Relaxed surfaces of BaW6Br3Cl11 (P31c)

Miller indices refer to the conventional cell with roughly a = 9.8 Å, c = 14.4 Å. A slab's termination, or an adsorbate's site, needn't be the most stable one. Unless it was free, the lattice is the bulk crystal's, which may come from another functional.

A (10-12) slab (4 Ba, 12 Br, 44 Cl and 24 W atoms), relaxed in r2SCAN with the first 50 atoms held:
84
Lattice="9.6924 0 0 0 22.6537 0 0 0 31.1277" pbc="T T F"
W 8.189 0.103 12.663
Ba 4.846 3.849 12.676
Ba 0 15.176 12.676
Cl 2.894 22.645 12.701
Cl 1.456 19.486 12.813
Cl 8.178 11.13 12.871
W 1.501 7.903 12.982
Cl 6.805 7.944 13.008
Cl 1.611 12.605 13.481
Br 2.956 16.347 13.536
Cl 6.158 1.15 13.598
W 0.725 21.757 13.568
W 0.725 10.31 13.678
Br 7.802 4.589 13.927
W 8.943 6.938 13.856
Cl 0 1.416 14.158
Cl 8.178 20.873 14.306
Cl 2.894 9.359 14.476
W 8.189 9.31 14.583
Cl 1.432 6.075 14.701
Cl 6.278 16.972 15.091
Cl 4.846 13.742 15.262
Br 3.116 3.015 15.353
W 0.778 8.38 15.426
Br 8.467 14.127 15.548
Cl 6.158 10.137 15.718
Cl 1.611 21.336 15.834
W 4.096 16.046 15.867
Cl 0 10.669 16.037
Cl 8.312 7.416 16.237
Cl 3.466 18.368 16.576
W 6.348 15.081 16.741
Cl 1.959 15.103 16.784
Cl 6.302 3.561 16.979
Cl 4.846 0.342 17.14
Cl 6.769 19.652 17.359
W 5.625 17.467 17.456
Br 8.467 0.589 17.551
Cl 1.923 8.069 17.592
W 4.095 14.119 17.613
W 4.095 2.645 17.746
Br 3.116 11.7 17.746
Ba 4.846 8.955 18.312
Cl 7.74 16.424 18.337
W 3.343 16.536 18.299
Ba 0 20.282 18.312
Cl 6.302 13.265 18.449
Cl 3.332 4.91 18.507
Cl 1.959 1.723 18.644
W 6.348 1.682 18.618
Br 7.931 0.055 7.945
Cl 1.489 0.545 9.478
Cl 9.678 19.983 9.607
Br 7.903 9.242 9.819
Br 3.552 20.255 10
W 8.96 22.298 10.218
Cl 8.323 1.974 10.978
W 1.516 21.298 11.105
Cl 6.817 21.333 11.127
Cl 1.456 9.783 11.339
Cl 0.005 6.56 11.506
Cl 1.996 3.233 11.695
W 0.795 1.039 11.827
Br 3.64 6.811 11.902
Br 8.063 17.77 12.01
W 8.944 20.351 11.96
W 8.931 8.864 12.101
Cl 6.343 6.53 19.179
W 5.579 15.542 19.213
Cl 1.283 17.575 19.212
W 5.568 4.081 19.325
W 4.081 0.715 19.491
Br 2.859 21.015 19.634
Cl 4.84 17.86 19.797
Cl 3.337 14.656 19.942
Cl 7.726 3.135 20.128
W 3.33 3.098 20.218
Cl 6.269 22.475 20.313
W 5.607 2.141 21.074
Cl 1.405 4.026 21.267
Cl 6.504 15.187 21.366
Cl 4.86 4.456 21.687
Cl 3.414 1.201 21.849
Cl 6.6 1.799 23.197
